Relaxed structures from a DFT study of these cases:
- V (Im-3m)
- pseudomorphic V on Cu(100)

They can include metastable forms and reference structures, such as a clean host or a free molecule. Learned potentials proposed many of the starting structures, and made any amorphous part.

Whole layers (Cu9V, net moment 0.8 μB), relaxed in r2SCAN+rVV10 with the first 2 atoms held:
10
Lattice="2.5177 0 0 0 2.5177 0 0 0 36.2" pbc="T T F"
Cu 0 0 2
Cu 1.259 1.259 3.78
Cu 0 0 5.567
Cu 1.259 1.259 7.352
Cu 0 0 9.133
Cu 1.259 1.259 10.918
Cu 0 0 12.7
Cu 1.259 1.259 14.474
Cu 0 0 16.262
V 1.259 1.259 18.183

Whole layers (Cu9V), relaxed in PBEsol with the first 2 atoms held:
10
Lattice="2.52 0 0 0 2.52 0 0 0 36.2326" pbc="T T F"
Cu 0 0 2.002
Cu 1.26 1.26 3.784
Cu 0 0 5.57
Cu 1.26 1.26 7.355
Cu 0 0 9.137
Cu 1.26 1.26 10.923
Cu 0 0 12.707
Cu 1.26 1.26 14.481
Cu 0.001 0.001 16.268
V 1.261 1.261 18.161

Whole layers (Cu9V), relaxed in rev-vdW-DF2 with the first 2 atoms held:
10
Lattice="2.5511 0 0 0 2.5511 0 0 0 36.68" pbc="T T F"
Cu 0 0 2.026
Cu 1.276 1.276 3.83
Cu 0 0 5.639
Cu 1.276 1.276 7.447
Cu 0 0 9.252
Cu 1.276 1.276 11.06
Cu 0 0 12.866
Cu 1.276 1.276 14.663
Cu 0 0 16.473
V 1.276 1.276 18.381

Whole layers (Cu9V, net moment 0.6 μB), relaxed in RPBE with the first 2 atoms held:
10
Lattice="2.5973 0 0 0 2.5973 0 0 0 37.3439" pbc="T T F"
Cu 0 0 2.063
Cu 1.299 1.299 3.9
Cu 0 0 5.742
Cu 1.299 1.299 7.582
Cu 0 0 9.42
Cu 1.299 1.299 11.261
Cu 0 0 13.099
Cu 1.299 1.299 14.929
Cu 0 0 16.773
V 1.299 1.299 18.701

Whole layers (Cu9V2), relaxed in r2SCAN+rVV10 with the first 2 atoms held:
11
Lattice="2.5177 0 0 0 2.5177 0 0 0 36.2" pbc="T T F"
Cu 0 0 2
Cu 1.259 1.259 3.78
Cu 0 0 5.568
Cu 1.259 1.259 7.352
Cu 0 0 9.133
Cu 1.259 1.259 10.917
Cu 0 0 12.697
Cu 1.259 1.259 14.475
Cu 0.001 0.001 16.268
V 1.259 1.259 18.238
V 0.001 0.001 20.26

Whole layers (Cu9V2), relaxed in PBEsol with the first 2 atoms held:
11
Lattice="2.52 0 0 0 2.52 0 0 0 36.2326" pbc="T T F"
Cu 0 0 2.002
Cu 1.26 1.26 3.784
Cu 0 0 5.57
Cu 1.26 1.26 7.354
Cu 0 0 9.136
Cu 1.26 1.26 10.921
Cu 0 0 12.701
Cu 1.26 1.26 14.482
Cu 0.001 0.001 16.276
V 1.261 1.261 18.225
V 0.001 0.001 20.227

Whole layers (Cu9V2), relaxed in rev-vdW-DF2 with the first 2 atoms held:
11
Lattice="2.5511 0 0 0 2.5511 0 0 0 36.68" pbc="T T F"
Cu 0 0 2.026
Cu 1.276 1.276 3.83
Cu 0 0 5.64
Cu 1.275 1.275 7.446
Cu 2.551 2.551 9.251
Cu 1.275 1.275 11.059
Cu 2.55 2.55 12.861
Cu 1.275 1.275 14.665
Cu 2.55 2.55 16.482
V 1.274 1.274 18.441
V 2.55 2.55 20.45

Whole layers (Cu9V2), relaxed in RPBE with the first 2 atoms held:
11
Lattice="2.5973 0 0 0 2.5973 0 0 0 37.3439" pbc="T T F"
Cu 0 0 2.063
Cu 1.299 1.299 3.9
Cu 0 0 5.742
Cu 1.299 1.299 7.581
Cu 0.001 0.001 9.418
Cu 1.3 1.3 11.258
Cu 0.001 0.001 13.092
Cu 1.3 1.3 14.929
Cu 0.002 0.002 16.779
V 1.3 1.3 18.766
V 0.002 0.002 20.783

Whole layers (Cu9V3), relaxed in r2SCAN+rVV10 with the first 2 atoms held:
12
Lattice="2.5177 0 0 0 2.5177 0 0 0 36.2" pbc="T T F"
Cu 0 0 2
Cu 1.259 1.259 3.78
Cu 0 0 5.568
Cu 1.259 1.259 7.353
Cu 0 0 9.135
Cu 1.259 1.259 10.92
Cu 0 0 12.7
Cu 1.259 1.259 14.475
Cu 0.001 0.001 16.264
V 1.26 1.26 18.229
V 0.001 0.001 20.353
V 1.26 1.26 22.429

Whole layers (Cu9V3), relaxed in PBEsol with the first 2 atoms held:
12
Lattice="2.52 0 0 0 2.52 0 0 0 36.2326" pbc="T T F"
Cu 0 0 2.002
Cu 1.26 1.26 3.784
Cu 0 0 5.572
Cu 1.26 1.26 7.358
Cu 0 0 9.142
Cu 1.26 1.26 10.929
Cu 2.52 2.52 12.711
Cu 1.26 1.26 14.49
Cu 2.519 2.519 16.284
V 1.259 1.259 18.234
V 2.519 2.519 20.336
V 1.259 1.259 22.383

Whole layers (Cu9V3), relaxed in rev-vdW-DF2 with the first 2 atoms held:
12
Lattice="2.5511 0 0 0 2.5511 0 0 0 36.68" pbc="T T F"
Cu 0 0 2.026
Cu 1.276 1.276 3.83
Cu 0 0 5.64
Cu 1.275 1.275 7.447
Cu 2.551 2.551 9.253
Cu 1.275 1.275 11.061
Cu 2.55 2.55 12.864
Cu 1.275 1.275 14.665
Cu 2.55 2.55 16.48
V 1.274 1.274 18.441
V 2.55 2.55 20.544
V 1.274 1.274 22.593

Whole layers (Cu9V3), relaxed in RPBE with the first 2 atoms held:
12
Lattice="2.5973 0 0 0 2.5973 0 0 0 37.3439" pbc="T T F"
Cu 0 0 2.063
Cu 1.299 1.299 3.9
Cu 0 0 5.743
Cu 1.299 1.299 7.583
Cu 0 0 9.422
Cu 1.299 1.299 11.264
Cu 0 0 13.099
Cu 1.299 1.299 14.934
Cu 0 0 16.783
V 1.299 1.299 18.769
V 0 0 20.889
V 1.299 1.299 22.942

Whole layers (Cu9V), relaxed in r2SCAN+rVV10 with the first 2 atoms held:
10
Lattice="2.5177 0 0 0 2.5177 0 0 0 36.2" pbc="T T F"
Cu 0 0 2
Cu 1.259 1.259 3.78
Cu 0 0 5.566
Cu 1.259 1.259 7.35
Cu 0 0 9.134
Cu 1.258 1.258 10.915
Cu 2.517 2.517 12.689
Cu 1.258 1.258 14.475
V 2.517 2.517 16.423
Cu 1.258 1.258 18.293

Whole layers (Cu9V), relaxed in PBEsol with the first 2 atoms held:
10
Lattice="2.52 0 0 0 2.52 0 0 0 36.2326" pbc="T T F"
Cu 0 0 2.002
Cu 1.26 1.26 3.784
Cu 0 0 5.57
Cu 1.26 1.26 7.356
Cu 0 0 9.141
Cu 1.26 1.26 10.924
Cu 0 0 12.702
Cu 1.26 1.26 14.491
V 0 0 16.424
Cu 1.26 1.26 18.276

Whole layers (Cu9V), relaxed in rev-vdW-DF2 with the first 2 atoms held:
10
Lattice="2.5511 0 0 0 2.5511 0 0 0 36.68" pbc="T T F"
Cu 0 0 2.026
Cu 1.276 1.276 3.83
Cu 0 0 5.64
Cu 1.275 1.275 7.449
Cu 0 0 9.258
Cu 1.275 1.275 11.063
Cu 2.551 2.551 12.865
Cu 1.275 1.275 14.678
V 2.55 2.55 16.623
Cu 1.275 1.275 18.491

Whole layers (Cu9V), relaxed in RPBE with the first 2 atoms held:
10
Lattice="2.5973 0 0 0 2.5973 0 0 0 37.3439" pbc="T T F"
Cu 0 0 2.063
Cu 1.299 1.299 3.9
Cu 0 0 5.741
Cu 1.299 1.299 7.583
Cu 0 0 9.424
Cu 1.299 1.299 11.261
Cu 0.001 0.001 13.094
Cu 1.299 1.299 14.939
V 0.001 0.001 16.904
Cu 1.299 1.299 18.789
